Relaxed structures from a DFT study of these cases:
- atomic F on the Al/Sc-terminated Al3Sc(111) surface; 1.1 F atoms/nm²
- subsurface interstitial F under the Al/Sc-terminated Al3Sc(111) surface; 1.1 F atoms/nm²
- inward diffusion of F at the Al/Sc-terminated Al3Sc(111) surface; 1.1 F atoms/nm²
- outward diffusion of F at the Al/Sc-terminated Al3Sc(111) surface; 1.1 F atoms/nm²
- the transition state for diffusion of F into the Al/Sc-terminated Al3Sc(111) surface; 1.1 F atoms/nm²

They can include metastable forms, forms that only their symmetry keeps from distorting, and reference structures, such as a clean host or a free molecule. Many lattices were held, and may come from another functional. Learned potentials proposed many of the starting structures, and made any amorphous part.

A slab (54 Al, 1 F and 18 Sc atoms), relaxed in rev-vdW-DF2 with the first 24 atoms held:
73
Lattice="10.0212 0 0 -5.0106 8.6786 0 0 0 25.3" pbc="T T F"
Sc 3.34 0 5.5
Al 8.351 0 5.5
Al 0.835 1.446 5.5
Al 5.846 1.446 5.5
Sc -1.67 2.893 5.5
Al 3.34 2.893 5.5
Al 0.835 4.339 5.5
Al 5.846 4.339 5.5
Al -1.67 5.786 5.5
Sc 3.34 5.786 5.5
Al -4.176 7.232 5.5
Al 0.835 7.232 5.5
Al 1.67 0 7.862
Sc 6.681 0 7.862
Al -0.835 1.446 7.862
Al 4.176 1.446 7.862
Sc 1.67 2.893 7.862
Al 6.681 2.893 7.862
Al -0.835 4.339 7.862
Al 4.175 4.339 7.862
Sc -3.34 5.786 7.862
Al 1.67 5.786 7.862
Al -0.835 7.232 7.862
Al 4.175 7.232 7.862
Sc 0 0.005 10.238
Al 5.014 0.001 10.245
Al 7.515 1.447 10.239
Al 2.503 1.454 10.247
Al 0.005 2.893 10.242
Sc 5.012 2.893 10.234
Al -2.507 4.346 10.242
Al 2.507 4.34 10.234
Sc 0.004 5.787 10.242
Al 5.018 5.786 10.235
Al -2.502 7.236 10.234
Al 2.503 7.24 10.244
Al 8.345 0.002 12.608
Al 0.829 1.445 12.612
Al 5.85 1.442 12.602
Sc -1.669 2.899 12.626
Al 3.342 2.895 12.606
Al 0.841 4.332 12.613
Al 5.838 4.33 12.596
Al -1.662 5.783 12.606
Sc 3.338 5.788 12.613
Al -4.171 7.231 12.584
Al 0.829 7.222 12.63
Sc -1.666 8.673 12.636
Sc 6.673 5.775 14.901
Sc 6.671 0.002 14.97
Al -0.858 1.493 15.017
Al 4.166 1.469 14.973
Sc 1.674 2.887 14.962
Al 6.704 2.896 15.008
Al 4.146 4.394 15.011
Al 1.67 5.777 15.027
Al 4.183 7.231 14.966
Al -3.335 8.674 14.991
Al -0.843 4.341 15.055
Al -0.866 7.272 15.084
Sc -0.005 0.029 17.271
Sc 5.003 2.924 17.27
Al 2.679 7.171 17.312
Sc -0.003 5.85 17.431
Al -2.628 7.241 17.403
Al 4.975 0.143 17.503
Al 2.525 1.428 17.488
Al 7.506 1.484 17.504
Al -0.015 2.908 17.523
Al -2.502 4.34 17.491
Al 2.511 4.358 17.545
Al 5.021 5.778 17.496
F 0.215 7.499 18.766

A slab (54 Al, 1 F and 18 Sc atoms), relaxed in rev-vdW-DF2 with the first 24 atoms held:
73
Lattice="10.0212 0 0 -5.0106 8.6786 0 0 0 25.3" pbc="T T F"
Sc 3.34 0 5.5
Al 8.351 0 5.5
Al 0.835 1.446 5.5
Al 5.846 1.446 5.5
Sc -1.67 2.893 5.5
Al 3.34 2.893 5.5
Al 0.835 4.339 5.5
Al 5.846 4.339 5.5
Al -1.67 5.786 5.5
Sc 3.34 5.786 5.5
Al -4.176 7.232 5.5
Al 0.835 7.232 5.5
Al 1.67 0 7.862
Sc 6.681 0 7.862
Al -0.835 1.446 7.862
Al 4.176 1.446 7.862
Sc 1.67 2.893 7.862
Al 6.681 2.893 7.862
Al -0.835 4.339 7.862
Al 4.175 4.339 7.862
Sc -3.34 5.786 7.862
Al 1.67 5.786 7.862
Al -0.835 7.232 7.862
Al 4.175 7.232 7.862
Sc 0.002 0.001 10.235
Al 5.018 0 10.243
Al 7.517 1.449 10.235
Al 2.502 1.453 10.242
Al 0.006 2.893 10.242
Sc 5.012 2.895 10.238
Al -2.507 4.344 10.244
Al 2.507 4.341 10.235
Sc 0.001 5.788 10.235
Al 5.016 5.786 10.244
Al -2.505 7.232 10.237
Al 2.503 7.238 10.242
Sc 3.342 0.003 12.627
Al 8.348 0.001 12.598
Al 0.828 1.439 12.607
Al 5.846 1.441 12.603
Al 3.336 2.89 12.602
Sc 8.344 2.893 12.629
Al 0.837 4.337 12.596
Al 5.837 4.325 12.627
Al -1.674 5.786 12.597
Sc 3.344 5.78 12.63
Al -4.173 7.228 12.597
Al 0.832 7.222 12.609
Sc 1.663 2.89 14.936
Sc -3.336 5.793 14.948
Sc 1.672 8.671 14.938
Al 1.699 0.006 15.01
Al 4.169 1.436 15.036
Al 9.161 1.478 15.021
Al -0.822 4.338 14.971
Al 1.709 5.779 15.02
Al 4.168 7.243 14.97
Al -0.846 7.261 15.011
Al 6.703 2.89 15.056
Al 4.161 4.358 15.057
Sc -0.007 5.782 17.273
Sc 5.01 8.671 17.272
Sc 5.005 2.885 17.371
Al -2.394 4.301 17.419
Al 4.924 5.863 17.421
Al 2.502 1.424 17.51
Al 7.54 1.423 17.514
Al -0.009 2.872 17.516
Al 2.47 4.348 17.51
Al 2.493 7.214 17.515
Al -2.491 7.258 17.459
Al -0.018 8.665 17.51
F 5.917 4.483 18.548

A slab (54 Al, 1 F and 18 Sc atoms), relaxed in rev-vdW-DF2 with the first 24 atoms held:
73
Lattice="10.0212 0 0 -5.0106 8.6786 0 0 0 25.3" pbc="T T F"
Sc 3.34 0 5.5
Al 8.351 0 5.5
Al 0.835 1.446 5.5
Al 5.846 1.446 5.5
Sc -1.67 2.893 5.5
Al 3.34 2.893 5.5
Al 0.835 4.339 5.5
Al 5.846 4.339 5.5
Al -1.67 5.786 5.5
Sc 3.34 5.786 5.5
Al -4.176 7.232 5.5
Al 0.835 7.232 5.5
Al 1.67 0 7.862
Sc 6.681 0 7.862
Al -0.835 1.446 7.862
Al 4.176 1.446 7.862
Sc 1.67 2.893 7.862
Al 6.681 2.893 7.862
Al -0.835 4.339 7.862
Al 4.175 4.339 7.862
Sc -3.34 5.786 7.862
Al 1.67 5.786 7.862
Al -0.835 7.232 7.862
Al 4.175 7.232 7.862
Sc 10.019 0 10.238
Al 7.512 1.447 10.246
Al 2.504 1.451 10.231
Al -0.002 2.901 10.235
Sc 5.011 2.896 10.245
Al -2.508 4.343 10.241
Al 2.503 4.335 10.242
Sc 0.003 5.787 10.234
Al 5.015 5.784 10.233
Al -2.506 7.231 10.24
Al 2.51 7.233 10.236
Al 0.006 8.677 10.238
Sc 3.348 0.007 12.607
Al 5.843 1.447 12.62
Al 0.83 1.506 12.554
Al 3.348 2.894 12.624
Sc 8.344 2.899 12.638
Al 5.849 4.345 12.614
Al 0.828 4.359 12.621
Al -1.671 5.785 12.608
Sc 3.351 5.775 12.616
Al 0.857 7.231 12.596
Al 5.847 7.227 12.618
Al 3.346 8.674 12.621
Al 1.584 0.113 14.803
Al -0.706 7.169 14.913
Sc 6.674 0 14.961
Sc 1.667 2.899 14.978
Al 6.697 2.881 15.024
Al 4.166 4.347 15.031
Al 1.731 5.776 15.037
Sc 6.678 5.783 14.995
Al 4.129 7.202 15.04
Al 4.121 1.372 15.074
Al 9.168 1.458 15.052
Al -0.862 4.31 15.069
F -2.958 7.626 16.283
Sc 5.027 2.875 17.308
Sc 0.013 5.777 17.322
Sc -4.965 8.659 17.321
Al 7.541 1.46 17.544
Al -0.041 2.882 17.512
Al -2.482 4.315 17.522
Al 2.513 7.229 17.5
Al -0.007 8.656 17.526
Al 2.556 4.367 17.564
Al 4.948 5.747 17.601
Al 2.517 1.581 17.698
Al -2.463 7.195 18.193

A slab (54 Al, 1 F and 18 Sc atoms), relaxed in rev-vdW-DF2 with the first 24 atoms held:
73
Lattice="10.0212 0 0 -5.0106 8.6786 0 0 0 25.3" pbc="T T F"
Sc 3.34 0 5.5
Al 8.351 0 5.5
Al 0.835 1.446 5.5
Al 5.846 1.446 5.5
Sc -1.67 2.893 5.5
Al 3.34 2.893 5.5
Al 0.835 4.339 5.5
Al 5.846 4.339 5.5
Al -1.67 5.786 5.5
Sc 3.34 5.786 5.5
Al -4.176 7.232 5.5
Al 0.835 7.232 5.5
Al 1.67 0 7.862
Sc 6.681 0 7.862
Al -0.835 1.446 7.862
Al 4.176 1.446 7.862
Sc 1.67 2.893 7.862
Al 6.681 2.893 7.862
Al -0.835 4.339 7.862
Al 4.175 4.339 7.862
Sc -3.34 5.786 7.862
Al 1.67 5.786 7.862
Al -0.835 7.232 7.862
Al 4.175 7.232 7.862
Sc 0 0.003 10.242
Al 5.02 0.002 10.247
Al 2.509 1.449 10.233
Al 7.514 1.446 10.227
Al 0.01 2.892 10.24
Sc 5.012 2.897 10.239
Al -2.51 4.349 10.233
Al 2.51 4.344 10.229
Sc -0.002 5.785 10.241
Al 5.018 5.789 10.245
Al -2.506 7.245 10.234
Al 2.501 7.23 10.238
Sc 3.332 0.021 12.63
Al 0.822 1.446 12.627
Al 5.845 1.442 12.61
Al 3.347 2.893 12.587
Sc 8.334 2.897 12.591
Al 0.828 4.338 12.62
Al 5.841 4.334 12.624
Al -1.71 5.817 12.575
Sc 3.336 5.771 12.63
Al 0.82 7.216 12.629
Al 5.831 7.247 12.629
Al 3.297 8.649 12.572
Al 9.163 1.297 14.885
Sc 1.743 2.9 14.949
Al -0.85 4.502 14.883
Al 4.2 1.434 15.021
Al 6.762 2.895 15.047
Al 4.198 4.363 15.019
Sc -3.328 5.795 14.977
Sc 1.678 8.672 14.964
Al 1.688 0.016 15.069
Al 1.688 5.776 15.067
Al 4.162 7.164 15.067
Al -0.859 7.311 15.067
F -0.18 2.885 15.986
Sc 5.015 2.898 17.302
Sc -0.012 5.829 17.362
Sc 5.001 8.64 17.373
Al 2.508 1.42 17.523
Al 2.512 4.379 17.544
Al 4.987 5.768 17.548
Al 2.518 7.201 17.51
Al 4.977 0.022 17.556
Al 7.491 1.416 17.573
Al 7.491 4.373 17.559
Al -2.495 7.267 17.553
Al 0.013 2.903 18.043

A slab (54 Al, 1 F and 18 Sc atoms), relaxed in rev-vdW-DF2 with the first 24 atoms held:
73
Lattice="10.0212 0 0 -5.0106 8.6786 0 0 0 25.3" pbc="T T F"
Sc 3.34 0 5.5
Al 8.351 0 5.5
Al 0.835 1.446 5.5
Al 5.846 1.446 5.5
Sc -1.67 2.893 5.5
Al 3.34 2.893 5.5
Al 0.835 4.339 5.5
Al 5.846 4.339 5.5
Al -1.67 5.786 5.5
Sc 3.34 5.786 5.5
Al -4.176 7.232 5.5
Al 0.835 7.232 5.5
Al 1.67 0 7.862
Sc 6.681 0 7.862
Al -0.835 1.446 7.862
Al 4.176 1.446 7.862
Sc 1.67 2.893 7.862
Al 6.681 2.893 7.862
Al -0.835 4.339 7.862
Al 4.175 4.339 7.862
Sc -3.34 5.786 7.862
Al 1.67 5.786 7.862
Al -0.835 7.232 7.862
Al 4.175 7.232 7.862
Sc -0.006 0.013 10.236
Al 5.017 0.007 10.24
Al 7.517 1.453 10.24
Al 0.002 2.896 10.242
Sc 5.01 2.897 10.239
Al 2.504 4.344 10.236
Al -2.511 4.357 10.245
Sc 0.002 5.794 10.235
Al 5.011 5.788 10.227
Al -2.502 7.239 10.228
Al 2.496 1.461 10.252
Al 2.501 7.249 10.254
Al -4.155 7.198 12.509
Sc 3.358 0.005 12.624
Al 5.865 1.447 12.602
Sc -1.679 2.908 12.628
Al 3.326 2.897 12.607
Al 0.829 4.328 12.597
Al 5.835 4.325 12.629
Al -1.655 5.791 12.618
Sc 3.337 5.777 12.631
Al 0.841 7.239 12.614
Al 0.821 1.421 12.66
Al 3.375 8.674 12.659
Sc 6.653 0.025 14.971
Al 4.264 1.526 14.992
Sc 1.667 2.935 14.966
Al 6.703 2.919 15.039
Al -0.871 4.338 15.045
Sc -3.333 5.773 14.96
Al 1.556 5.757 14.986
Al 1.986 0.211 15.071
Al 9.117 1.564 15.069
Al 4.155 4.381 15.067
Al 3.839 7.068 15.089
Al -0.86 7.272 15.067
F -4.428 7.684 15.464
Sc 5.014 2.884 17.339
Sc 0.006 5.784 17.336
Sc 10.012 0.007 17.392
Al 2.503 1.425 17.525
Al -2.502 4.335 17.534
Al 2.514 4.345 17.535
Al 2.52 7.228 17.538
Al -0.014 8.673 17.514
Al 7.521 1.46 17.585
Al -0.015 2.899 17.554
Al 4.969 5.707 17.707
Al -2.418 7.233 17.731

A slab (54 Al, 1 F and 18 Sc atoms), relaxed in rev-vdW-DF2 with the first 24 atoms held:
73
Lattice="10.0212 0 0 -5.0106 8.6786 0 0 0 25.3" pbc="T T F"
Sc 3.34 0 5.5
Al 8.351 0 5.5
Al 0.835 1.446 5.5
Al 5.846 1.446 5.5
Sc -1.67 2.893 5.5
Al 3.34 2.893 5.5
Al 0.835 4.339 5.5
Al 5.846 4.339 5.5
Al -1.67 5.786 5.5
Sc 3.34 5.786 5.5
Al -4.176 7.232 5.5
Al 0.835 7.232 5.5
Al 1.67 0 7.862
Sc 6.681 0 7.862
Al -0.835 1.446 7.862
Al 4.176 1.446 7.862
Sc 1.67 2.893 7.862
Al 6.681 2.893 7.862
Al -0.835 4.339 7.862
Al 4.175 4.339 7.862
Sc -3.34 5.786 7.862
Al 1.67 5.786 7.862
Al -0.835 7.232 7.862
Al 4.175 7.232 7.862
Al 0.006 2.889 10.242
Sc 5.019 2.882 10.235
Al 2.53 4.346 10.234
Al 7.51 4.333 10.246
Sc 0.014 5.781 10.228
Al -2.505 7.303 10.163
Sc -0.003 0.007 10.254
Al 7.521 1.449 10.251
Al 2.502 1.471 10.256
Al 5.021 5.786 10.258
Al 2.504 7.236 10.257
Al 0.021 8.677 10.258
Al -1.777 5.925 12.35
Sc 3.346 0.023 12.65
Al 0.831 1.42 12.635
Al 5.87 1.418 12.627
Al 3.377 2.887 12.624
Al 0.949 4.275 12.555
Al 5.813 4.313 12.626
Al 5.848 7.216 12.639
Al 3.33 8.669 12.628
Sc -1.654 2.884 12.657
Sc 3.336 5.784 12.661
Al 0.798 7.18 12.665
F -1.429 4.962 13.917
Al 9.184 1.413 15.043
Sc 1.7 2.839 14.967
Sc 6.678 5.759 15.004
Al -3.317 8.647 15.049
Sc 1.684 8.64 14.978
Al 4.199 1.439 15.066
Al 6.674 2.828 15.072
Al 4.155 4.359 15.075
Al 1.634 5.738 15.073
Al 4.16 7.173 15.07
Al -0.829 7.379 15.222
Al -0.775 4.056 15.473
Sc -4.987 8.652 17.335
Sc 5.022 2.881 17.376
Al 2.541 1.393 17.538
Sc 0.026 5.778 17.471
Al 5.006 5.761 17.543
Al 2.532 7.206 17.548
Al 5.037 0.004 17.615
Al 7.561 1.442 17.564
Al 2.534 4.332 17.606
Al 7.529 4.314 17.63
Al -2.471 7.227 17.634
Al 0.075 2.823 17.801

A slab (54 Al, 1 F and 18 Sc atoms), relaxed in rev-vdW-DF2 with the first 24 atoms held:
73
Lattice="10.0212 0 0 -5.0106 8.6786 0 0 0 25.3" pbc="T T F"
Sc 3.34 0 5.5
Al 8.351 0 5.5
Al 0.835 1.446 5.5
Al 5.846 1.446 5.5
Sc -1.67 2.893 5.5
Al 3.34 2.893 5.5
Al 0.835 4.339 5.5
Al 5.846 4.339 5.5
Al -1.67 5.786 5.5
Sc 3.34 5.786 5.5
Al -4.176 7.232 5.5
Al 0.835 7.232 5.5
Al 1.67 0 7.862
Sc 6.681 0 7.862
Al -0.835 1.446 7.862
Al 4.176 1.446 7.862
Sc 1.67 2.893 7.862
Al 6.681 2.893 7.862
Al -0.835 4.339 7.862
Al 4.175 4.339 7.862
Sc -3.34 5.786 7.862
Al 1.67 5.786 7.862
Al -0.835 7.232 7.862
Al 4.175 7.232 7.862
Al 7.558 1.46 10.21
Sc 5.021 2.91 10.208
Al -2.503 4.336 10.246
Al 2.496 4.382 10.21
Sc -0.012 5.801 10.25
Al 5.007 5.787 10.246
Al -2.517 7.212 10.234
Sc -4.991 8.676 10.25
Al 5.015 0.009 10.261
Al 2.511 1.455 10.261
Al 0.021 2.899 10.264
Al 2.5 7.254 10.264
Al 6.02 1.355 12.504
Al 3.175 2.999 12.503
Al 5.821 4.297 12.639
Al -1.697 5.741 12.634
Al 5.82 7.186 12.634
Sc -1.731 8.573 12.617
Al 0.839 1.441 12.657
Sc 8.354 2.875 12.656
Al 0.788 4.366 12.654
Sc 3.323 5.78 12.656
Al 0.828 7.233 12.657
Al 3.387 8.652 12.654
F 4.305 1.673 13.445
Sc 1.605 2.888 15.044
Sc 6.663 5.755 14.982
Al -0.844 7.206 15.041
Sc 1.698 8.62 15.044
Al -3.359 8.658 15.041
Al 9.162 1.447 15.073
Al 6.69 2.861 15.082
Al -0.89 4.281 15.084
Al 4.143 4.332 15.083
Al 1.682 5.766 15.073
Al 4.152 7.156 15.085
Al 4.05 1.23 15.412
Sc 4.999 2.873 17.391
Sc -0.011 5.759 17.352
Sc 4.992 8.656 17.352
Al 7.508 4.313 17.548
Al 4.991 5.767 17.548
Al 7.522 1.448 17.63
Al -0.051 2.868 17.574
Al 2.502 4.346 17.63
Al -2.498 7.245 17.554
Al 2.509 7.176 17.573
Al 2.466 1.422 17.708
Al -0.002 8.633 17.708

A slab (54 Al, 1 F and 18 Sc atoms), relaxed in rev-vdW-DF2 with the first 24 atoms held:
73
Lattice="10.0212 0 0 -5.0106 8.6786 0 0 0 25.3" pbc="T T F"
Sc 3.34 0 5.5
Al 8.351 0 5.5
Al 0.835 1.446 5.5
Al 5.846 1.446 5.5
Sc -1.67 2.893 5.5
Al 3.34 2.893 5.5
Al 0.835 4.339 5.5
Al 5.846 4.339 5.5
Al -1.67 5.786 5.5
Sc 3.34 5.786 5.5
Al -4.176 7.232 5.5
Al 0.835 7.232 5.5
Al 1.67 0 7.862
Sc 6.681 0 7.862
Al -0.835 1.446 7.862
Al 4.176 1.446 7.862
Sc 1.67 2.893 7.862
Al 6.681 2.893 7.862
Al -0.835 4.339 7.862
Al 4.175 4.339 7.862
Sc -3.34 5.786 7.862
Al 1.67 5.786 7.862
Al -0.835 7.232 7.862
Al 4.175 7.232 7.862
Sc 0.002 0.006 10.248
Al 7.507 1.444 10.241
Al -0.026 2.878 10.201
Sc 5.01 2.897 10.247
Al 2.538 4.361 10.199
Al 7.504 4.354 10.242
Sc -0.002 5.793 10.245
Al 5.025 5.794 10.243
Al -2.502 7.24 10.247
Al 2.501 7.254 10.245
Al 5.009 0.002 10.25
Al 2.498 1.463 10.264
Al 0.887 4.25 12.399
Al 8.348 0.014 12.621
Al 5.84 1.437 12.616
Al 3.332 2.911 12.642
Sc 8.308 2.881 12.618
Al 5.835 4.341 12.622
Al -1.675 5.78 12.626
Sc 3.376 5.824 12.615
Al -4.164 7.235 12.619
Al 0.839 7.234 12.635
Al 0.822 1.458 12.651
Sc -1.669 8.672 12.66
F 0.684 4.592 14.322
Sc 6.687 0.016 14.964
Al 9.156 1.488 15.034
Al 6.633 2.88 15.018
Al 4.141 4.381 15.04
Sc 6.664 5.783 14.967
Al 4.204 7.268 15.024
Al 4.183 1.39 15.068
Sc 1.716 2.799 15.06
Al -0.83 7.225 15.105
Al -3.299 8.646 15.058
Al -1.051 4.242 15.315
Al 1.857 5.923 15.305
Sc -0.009 0.039 17.334
Sc 4.981 2.92 17.331
Al 2.523 1.412 17.539
Sc -0.031 5.835 17.518
Al 4.944 5.826 17.521
Al 5.009 0.037 17.575
Al 7.513 1.51 17.564
Al -0.021 2.932 17.587
Al 2.484 4.391 17.612
Al -2.542 7.262 17.602
Al 7.45 4.372 17.688
Al 2.506 7.314 17.684

A slab (54 Al, 1 F and 18 Sc atoms), relaxed in rev-vdW-DF2 with the first 24 atoms held:
73
Lattice="10.0212 0 0 -5.0106 8.6786 0 0 0 25.3" pbc="T T F"
Sc 3.34 0 5.5
Al 8.351 0 5.5
Al 0.835 1.446 5.5
Al 5.846 1.446 5.5
Sc -1.67 2.893 5.5
Al 3.34 2.893 5.5
Al 0.835 4.339 5.5
Al 5.846 4.339 5.5
Al -1.67 5.786 5.5
Sc 3.34 5.786 5.5
Al -4.176 7.232 5.5
Al 0.835 7.232 5.5
Al 1.67 0 7.862
Sc 6.681 0 7.862
Al -0.835 1.446 7.862
Al 4.176 1.446 7.862
Sc 1.67 2.893 7.862
Al 6.681 2.893 7.862
Al -0.835 4.339 7.862
Al 4.175 4.339 7.862
Sc -3.34 5.786 7.862
Al 1.67 5.786 7.862
Al -0.835 7.232 7.862
Al 4.175 7.232 7.862
Sc 0.009 0.007 10.233
Al 5.022 0.003 10.247
Al 7.516 1.448 10.241
Al 2.506 1.452 10.245
Al 0.005 2.895 10.238
Sc 5.012 2.897 10.243
Al -2.506 4.344 10.241
Al 2.507 4.346 10.24
Sc -0.005 5.786 10.233
Al 5.016 5.788 10.246
Al -2.5 7.236 10.233
Al 2.509 7.23 10.234
Sc 3.337 0.003 12.633
Al 8.35 0.035 12.573
Al 0.831 1.439 12.623
Al 5.842 1.459 12.622
Sc -1.665 2.904 12.631
Al 3.335 2.891 12.6
Al 0.838 4.342 12.611
Al 5.848 4.339 12.608
Al -1.666 5.787 12.615
Sc 3.347 5.784 12.622
Al -4.175 7.232 12.611
Al 0.804 7.24 12.588
Sc 1.676 2.858 14.947
F 2.787 6.753 14.866
Sc 6.674 0.015 14.979
Al 6.698 2.879 15.047
Al 4.228 4.256 15.013
Sc -3.314 5.767 14.952
Al 4.513 7.403 15.048
Al 1.828 0.031 15.122
Al 4.187 1.426 15.056
Al 9.176 1.449 15.055
Al -0.943 4.236 15.121
Al 1.367 5.58 15.051
Al -0.825 7.241 15.055
Sc 5.009 2.913 17.35
Sc 0.019 0.053 17.402
Sc -0.048 5.802 17.41
Al 4.988 0.009 17.537
Al 2.485 4.404 17.496
Al 4.963 5.847 17.46
Al 2.526 1.471 17.565
Al 7.529 1.475 17.56
Al -0.017 2.917 17.559
Al 7.497 4.343 17.555
Al -2.512 7.261 17.595
Al 2.475 7.309 17.814

A slab (54 Al, 1 F and 18 Sc atoms), relaxed in rev-vdW-DF2 with the first 24 atoms held:
73
Lattice="10.0212 0 0 -5.0106 8.6786 0 0 0 25.3" pbc="T T F"
Sc 3.34 0 5.5
Al 8.351 0 5.5
Al 0.835 1.446 5.5
Al 5.846 1.446 5.5
Sc -1.67 2.893 5.5
Al 3.34 2.893 5.5
Al 0.835 4.339 5.5
Al 5.846 4.339 5.5
Al -1.67 5.786 5.5
Sc 3.34 5.786 5.5
Al -4.176 7.232 5.5
Al 0.835 7.232 5.5
Al 1.67 0 7.862
Sc 6.681 0 7.862
Al -0.835 1.446 7.862
Al 4.176 1.446 7.862
Sc 1.67 2.893 7.862
Al 6.681 2.893 7.862
Al -0.835 4.339 7.862
Al 4.175 4.339 7.862
Sc -3.34 5.786 7.862
Al 1.67 5.786 7.862
Al -0.835 7.232 7.862
Al 4.175 7.232 7.862
Sc 0.002 0.001 10.235
Al 5.017 0.002 10.239
Al 7.516 1.446 10.239
Al 2.502 1.455 10.241
Al 0.005 2.895 10.242
Sc 5.011 2.895 10.235
Al -2.506 4.345 10.242
Al 2.505 4.34 10.238
Sc 0 5.786 10.241
Al 5.019 5.787 10.241
Al -2.504 7.232 10.238
Al 2.504 7.238 10.239
Sc 3.337 0.009 12.609
Al 0.832 1.445 12.61
Al 5.841 1.445 12.604
Sc -1.667 2.899 12.619
Al 3.339 2.894 12.612
Al 0.841 4.344 12.613
Al 5.846 4.335 12.61
Al -1.669 5.793 12.613
Sc 3.35 5.787 12.609
Al -4.174 7.231 12.612
Al 0.834 7.229 12.617
Al 3.342 8.674 12.604
Al 1.694 0.008 15.01
Sc 6.681 0 14.957
Al 4.152 1.422 15.005
Al 9.169 1.442 14.976
Sc 1.654 2.912 14.985
Al 6.686 2.876 14.975
Al -0.853 4.309 15.015
Al 4.171 4.364 15.01
Sc -3.316 5.782 14.984
Al 1.703 5.796 14.991
Al 4.167 7.199 15.005
Al -0.842 7.265 14.991
Sc 5.003 2.869 17.274
Sc -0.008 5.771 17.3
Sc 4.995 8.659 17.274
Al 2.522 1.423 17.532
Al 7.509 1.434 17.492
Al 0.021 2.751 17.452
Al 7.383 4.285 17.451
Al 2.565 4.373 17.465
Al 4.982 5.788 17.533
Al 2.504 7.212 17.506
Al -2.505 7.3 17.467
Al -0.017 8.667 17.506
F -0.9 4.221 18.546

A slab (54 Al, 1 F and 18 Sc atoms), relaxed in rev-vdW-DF2 with the first 24 atoms held:
73
Lattice="10.0212 0 0 -5.0106 8.6786 0 0 0 25.3" pbc="T T F"
Sc 3.34 0 5.5
Al 8.351 0 5.5
Al 0.835 1.446 5.5
Al 5.846 1.446 5.5
Sc -1.67 2.893 5.5
Al 3.34 2.893 5.5
Al 0.835 4.339 5.5
Al 5.846 4.339 5.5
Al -1.67 5.786 5.5
Sc 3.34 5.786 5.5
Al -4.176 7.232 5.5
Al 0.835 7.232 5.5
Al 1.67 0 7.862
Sc 6.681 0 7.862
Al -0.835 1.446 7.862
Al 4.176 1.446 7.862
Sc 1.67 2.893 7.862
Al 6.681 2.893 7.862
Al -0.835 4.339 7.862
Al 4.175 4.339 7.862
Sc -3.34 5.786 7.862
Al 1.67 5.786 7.862
Al -0.835 7.232 7.862
Al 4.175 7.232 7.862
Sc 0.001 0.005 10.247
Al 5.008 0.009 10.234
Al 7.513 1.443 10.241
Al 2.502 1.452 10.242
Al 0.005 2.892 10.232
Sc 5.014 2.894 10.234
Al -2.502 4.342 10.236
Al 2.505 4.34 10.239
Sc -0.003 5.787 10.239
Al 5.017 5.785 10.238
Al -2.51 7.235 10.246
Al 2.504 7.239 10.231
Sc 3.334 0.007 12.639
Al 8.36 0.002 12.627
Al 0.84 1.455 12.617
Al 5.839 1.466 12.62
Sc -1.66 2.883 12.612
Al 3.34 2.892 12.608
Al 0.836 4.333 12.618
Al 5.867 4.34 12.596
Al -1.668 5.781 12.62
Sc 3.348 5.792 12.607
Al 5.843 7.232 12.62
Al 0.829 7.294 12.553
Al 1.586 5.901 14.796
Al 4.308 4.284 14.913
Sc 6.678 0.008 14.977
Al 9.177 1.455 15.033
Sc 1.669 2.903 15
Al 6.737 2.884 15.033
Al -0.887 4.306 15.036
Sc -3.343 5.79 14.961
Al -3.326 8.672 15.023
Al 4.147 1.417 15.069
Al -0.849 7.244 15.054
Al 4.122 7.16 15.073
F 2.039 4.76 16.297
Sc 5.021 2.881 17.321
Sc 0.055 5.753 17.317
Sc -4.993 8.651 17.308
Al 2.527 1.421 17.523
Al -2.499 4.331 17.5
Al 5.006 5.749 17.526
Al -2.474 7.237 17.542
Al -0.042 8.655 17.51
Al 7.572 1.471 17.564
Al -0.056 2.845 17.611
Al 2.522 7.363 17.709
Al 2.544 4.28 18.208

A slab (54 Al, 1 F and 18 Sc atoms), relaxed in rev-vdW-DF2 with the first 24 atoms held:
73
Lattice="10.0212 0 0 -5.0106 8.6786 0 0 0 25.3" pbc="T T F"
Sc 3.34 0 5.5
Al 8.351 0 5.5
Al 0.835 1.446 5.5
Al 5.846 1.446 5.5
Sc -1.67 2.893 5.5
Al 3.34 2.893 5.5
Al 0.835 4.339 5.5
Al 5.846 4.339 5.5
Al -1.67 5.786 5.5
Sc 3.34 5.786 5.5
Al -4.176 7.232 5.5
Al 0.835 7.232 5.5
Al 1.67 0 7.862
Sc 6.681 0 7.862
Al -0.835 1.446 7.862
Al 4.176 1.446 7.862
Sc 1.67 2.893 7.862
Al 6.681 2.893 7.862
Al -0.835 4.339 7.862
Al 4.175 4.339 7.862
Sc -3.34 5.786 7.862
Al 1.67 5.786 7.862
Al -0.835 7.232 7.862
Al 4.175 7.232 7.862
Sc 0 0.004 10.236
Al 5.018 0 10.241
Al 7.517 1.446 10.236
Al 2.501 1.455 10.241
Al 0.009 2.894 10.241
Sc 5.012 2.894 10.234
Al -2.508 4.344 10.239
Al 2.506 4.341 10.236
Sc 0.001 5.786 10.241
Al 5.019 5.787 10.245
Al -2.505 7.234 10.236
Al 2.503 7.237 10.242
Sc 3.341 0.007 12.611
Al 0.831 1.441 12.618
Al 5.844 1.445 12.608
Al 3.335 2.896 12.603
Sc 8.35 2.886 12.607
Al 0.831 4.338 12.611
Al 5.846 4.329 12.613
Al -1.676 5.786 12.61
Sc 3.338 5.789 12.619
Al -4.17 7.235 12.605
Al 0.827 7.225 12.617
Al 3.332 8.677 12.602
Al 1.71 0.007 15.005
Al 4.162 1.436 15.017
Al 9.166 1.465 15.015
Sc 1.66 2.916 14.977
Al 6.721 2.888 15.006
Al -0.859 4.324 14.995
Al 4.189 4.356 14.98
Sc -3.335 5.788 14.964
Al 1.714 5.785 15.002
Al 4.196 7.224 14.983
Al -0.856 7.253 14.992
Sc 1.663 8.659 14.968
Sc 5.049 2.903 17.286
Sc 0.023 5.785 17.288
Sc -4.976 8.675 17.286
Al 4.98 0.033 17.434
Al -0.05 2.862 17.445
Al 2.618 7.334 17.445
Al 2.532 1.416 17.536
Al 2.624 4.241 17.457
Al -2.478 4.338 17.506
Al 5.034 5.795 17.477
Al -2.478 7.24 17.536
Al 7.542 1.475 17.579
F 1.826 5.779 18.524
